Relaxed structures from a DFT study of the hcp Ru(0001) / Lu-terminated C15 Al2Lu(111) junction

They can include metastable forms and reference structures, such as a clean host or a free molecule. Learned potentials proposed many of the starting structures, and made any amorphous part.

The stack (Al9Lu6Ru19), relaxed in r2SCAN under constraints:
34
Lattice="5.4279 0 0 -2.7139 4.7007 0 0 0 34" pbc="T T F"
Ru 0 1.567 6.5
Ru 2.714 1.567 6.5
Ru -1.357 3.917 6.5
Ru 1.357 3.917 6.5
Ru 0 0 8.627
Ru 2.714 0 8.627
Ru -1.357 2.35 8.627
Ru 1.357 2.35 8.627
Ru -0.004 1.57 10.75
Ru 2.717 1.571 10.752
Ru -1.358 3.916 10.753
Ru 1.357 3.92 10.753
Ru -1.356 2.351 12.898
Ru 1.358 2.379 12.86
Ru 0.024 4.688 12.859
Ru 2.69 4.687 12.861
Ru 0.026 1.556 14.947
Ru 2.691 1.555 14.946
Ru -1.353 3.945 14.947
Lu 1.361 3.919 15.921
Al -1.356 2.351 16.93
Lu 1.358 0.783 17.492
Al 4.071 0.792 19.232
Al -0.008 3.128 19.232
Al 2.723 3.128 19.231
Lu 1.357 0.783 20.852
Al 1.357 3.914 21.44
Lu 4.071 2.346 22.027
Al 1.355 2.347 23.683
Al -0.002 4.697 23.683
Al 2.712 4.697 23.683
Lu 4.069 2.347 25.353
Al 1.355 0.78 25.911
Lu 1.355 3.914 26.469

The stack (Al9Lu6Ru19), relaxed in r2SCAN under constraints:
34
Lattice="5.4279 0 0 -2.7139 4.7007 0 0 0 34" pbc="T T F"
Ru 0 1.567 6.5
Ru 2.714 1.567 6.5
Ru -1.357 3.917 6.5
Ru 1.357 3.917 6.5
Ru 0 0 8.627
Ru 2.714 0 8.627
Ru -1.357 2.35 8.627
Ru 1.357 2.35 8.627
Ru -0.006 1.571 10.748
Ru 2.719 1.572 10.749
Ru -1.357 3.914 10.75
Ru 1.357 3.92 10.758
Ru -1.356 2.351 12.913
Ru 1.358 2.379 12.856
Ru 0.024 4.688 12.857
Ru 2.69 4.686 12.857
Ru -0.001 1.571 14.948
Ru 2.716 1.571 14.948
Ru -1.356 3.912 14.952
Lu 1.359 3.92 15.892
Al 1.36 0.785 16.966
Lu -1.354 2.352 17.458
Al 1.36 2.392 19.197
Al 0.039 4.683 19.196
Al 2.681 4.682 19.197
Lu -1.355 2.352 20.812
Al 1.36 0.784 21.387
Lu 1.358 3.916 21.992
Al 0.001 1.567 23.63
Al 2.715 1.567 23.63
Al -1.356 3.918 23.63
Lu 1.358 3.918 25.3
Al -1.356 2.351 25.858
Lu 1.358 0.784 26.416

The stack (Al9Lu6Ru19), relaxed in r2SCAN under constraints:
34
Lattice="5.4279 0 0 -2.7139 4.7007 0 0 0 34" pbc="T T F"
Ru 0 1.567 6.5
Ru 2.714 1.567 6.5
Ru -1.357 3.917 6.5
Ru 1.357 3.917 6.5
Ru 0 0 8.627
Ru 2.714 0 8.627
Ru -1.357 2.35 8.627
Ru 1.357 2.35 8.627
Ru -0.006 1.57 10.748
Ru 2.717 1.571 10.749
Ru -1.358 3.915 10.749
Ru 1.356 3.92 10.758
Ru -1.357 2.35 12.899
Ru 1.356 2.377 12.857
Ru 0.021 4.688 12.858
Ru 2.689 4.686 12.858
Ru -0.006 1.571 14.945
Ru 2.717 1.571 14.945
Ru -1.358 3.91 14.948
Lu 1.356 3.919 15.91
Al 1.356 0.785 16.949
Lu -1.357 2.353 17.475
Al 0.006 0.007 19.228
Al 2.703 0.007 19.228
Al 1.355 2.343 19.228
Lu 4.069 2.352 20.847
Al 1.354 3.92 21.439
Lu 1.354 0.787 22.023
Al 4.069 0.786 23.676
Al -0.002 3.137 23.676
Al 2.712 3.137 23.676
Lu 1.355 0.786 25.346
Al 4.069 2.353 25.904
Lu 1.355 3.92 26.462

The stack (Al9Lu6Ru19), relaxed in r2SCAN under constraints:
34
Lattice="5.4279 0 0 -2.7139 4.7007 0 0 0 34" pbc="T T F"
Ru 0 1.567 6.5
Ru 2.714 1.567 6.5
Ru -1.357 3.917 6.5
Ru 1.357 3.917 6.5
Ru 0 0 8.627
Ru 2.714 0 8.627
Ru -1.357 2.35 8.627
Ru 1.357 2.35 8.627
Ru 2.713 1.57 10.714
Ru -1.36 3.918 10.713
Ru 1.357 3.918 10.713
Ru 0 1.569 10.772
Ru 0.003 0.005 12.877
Ru 2.713 0.001 12.927
Ru -1.351 2.351 12.875
Ru 1.356 2.35 12.877
Ru 1.331 0.798 14.994
Ru 4.095 0.799 14.992
Ru -0.001 3.107 14.993
Lu 2.713 3.135 15.998
Al 2.714 0.001 16.973
Lu -0.001 1.57 17.53
Al 2.713 1.562 19.265
Al -1.352 3.925 19.265
Al 1.348 3.924 19.265
Lu -0.001 1.569 20.889
Al 2.712 3.139 21.47
Lu 2.712 0.006 22.058
Al -0.001 0.004 23.712
Al -1.358 2.355 23.712
Al 1.356 2.355 23.712
Lu 2.713 0.004 25.382
Al -0.001 1.571 25.94
Lu 2.713 3.138 26.498

One of the parted halves (Ru20), relaxed in r2SCAN with the first 8 atoms held:
20
Lattice="5.4279 0 0 -2.7139 4.7007 0 0 0 34" pbc="T T F"
Ru 0 1.567 6.5
Ru 2.714 1.567 6.5
Ru -1.357 3.917 6.5
Ru 1.357 3.917 6.5
Ru 0 0 8.627
Ru 2.714 0 8.627
Ru -1.357 2.35 8.627
Ru 1.357 2.35 8.627
Ru 0 1.572 10.755
Ru 2.714 1.572 10.755
Ru -1.357 3.923 10.754
Ru 1.357 3.923 10.755
Ru 0.001 0 12.9
Ru 2.714 0 12.899
Ru -1.357 2.35 12.898
Ru 1.358 2.35 12.899
Ru 0.002 1.568 14.944
Ru 2.712 1.568 14.945
Ru -1.358 3.921 14.945
Ru 1.358 3.919 14.944

One of the parted halves (Al9Lu6), relaxed in r2SCAN with the first 6 atoms held:
15
Lattice="5.4279 0 0 -2.7139 4.7007 0 0 0 34" pbc="T T F"
Al 0.001 1.567 23.63
Al 2.715 1.567 23.63
Al -1.356 3.918 23.63
Lu 1.358 3.918 25.3
Al -1.356 2.351 25.858
Lu 1.358 0.784 26.416
Lu 1.357 0.79 16.489
Al 1.358 3.927 16.755
Lu -1.351 2.356 17.556
Al 2.725 0 19.151
Al 5.423 0 19.15
Al 1.36 2.364 19.151
Lu -1.355 2.353 20.843
Al 1.36 0.786 21.393
Lu 1.36 3.919 21.954
